Relaxed structures from a DFT study of gaseous SiMe3(O2CH); name: (formato)trimethylsilane

They can include metastable forms and fragments. An ion may have rearranged or come apart. Learned potentials proposed many of the starting structures.

The cation of SiMe3(O2CH) (4 C, 10 H, 2 O and 1 Si atoms, charge +1, doublet), relaxed in ωB97X-D3(BJ):
17
pbc="F F F"
Si -0.314 -0.036 -0.162
C 0.527 -0.354 -1.76
H 0.833 -1.408 -1.841
H 1.408 0.285 -1.909
H -0.197 -0.145 -2.566
C -0.847 1.597 0.48
H -1.671 1.955 -0.161
H -1.227 1.51 1.509
H -0.041 2.343 0.46
C 1.834 0.199 0.954
H 2.254 1.073 0.446
H 2.219 -0.789 0.682
H 1.434 0.332 1.964
O -0.437 -1.423 0.97
C -1.604 -1.696 0.493
O -1.96 -0.901 -0.417
H -2.209 -2.539 0.858

The anion of SiMe3(O2CH) (4 C, 10 H, 2 O and 1 Si atoms, charge -1, doublet), relaxed in ωB97X-D3(BJ):
17
pbc="F F F"
Si -0.034 -0.156 -0.001
C 1.033 0.092 1.55
H 2.105 0.055 1.3
H 0.807 1.037 2.075
H 0.832 -0.741 2.247
C -1.612 0.823 0.56
H -2.378 0.838 -0.237
H -2.072 0.357 1.449
H -1.367 1.871 0.814
C 0.491 0.956 -1.451
H 1.574 0.877 -1.638
H 0.22 2.014 -1.29
H -0.024 0.612 -2.366
O -0.933 -1.617 -0.252
C 0.166 -2.393 -0.621
O 1.205 -1.56 -0.646
H -0.012 -3.065 -1.493

The neutral form of SiMe2(O2CH) (3 C, 7 H, 2 O and 1 Si atoms, doublet), relaxed in ωB97X-D3(BJ):
13
pbc="F F F"
Si 0.017 0.011 0.138
C 0.894 -0.626 -1.357
H 1.057 0.186 -2.084
H 1.87 -1.056 -1.088
H 0.293 -1.405 -1.854
C -1.633 0.744 -0.247
H -1.529 1.59 -0.947
H -2.117 1.108 0.672
H -2.292 -0.003 -0.719
O 0.035 -1.036 1.463
C 0.776 -0.059 2.135
O 0.977 0.937 1.174
H 1.652 -0.392 2.712

The cation of SiMe2(O2CH) (3 C, 7 H, 2 O and 1 Si atoms, charge +1, singlet), relaxed in ωB97X-D3(BJ):
13
pbc="F F F"
Si -0.01 0.002 -0.024
C 0.948 -0.672 -1.411
H 1.138 0.122 -2.152
H 1.912 -1.087 -1.079
H 0.37 -1.467 -1.91
C -1.648 0.767 -0.192
H -1.586 1.632 -0.874
H -2.043 1.106 0.777
H -2.353 0.042 -0.632
O 0.108 -1.027 1.441
C 0.851 -0.115 1.948
O 1.026 0.873 1.153
H 1.29 -0.175 2.954

The anion of SiMe2(O2CH) (3 C, 7 H, 2 O and 1 Si atoms, charge -1, singlet), relaxed in ωB97X-D3(BJ):
13
pbc="F F F"
Si -0.38 -0.759 0.038
C -1.446 0.606 0.892
H -1.096 1.625 0.641
H -1.439 0.499 1.991
H -2.497 0.509 0.56
C -0.429 -0.034 -1.751
H -1.449 -0.15 -2.164
H 0.26 -0.571 -2.427
H -0.168 1.041 -1.772
O 3.286 -0.267 1.331
C 2.192 -0.706 1.013
O 1.228 -0.013 0.478
H 1.937 -1.782 1.17
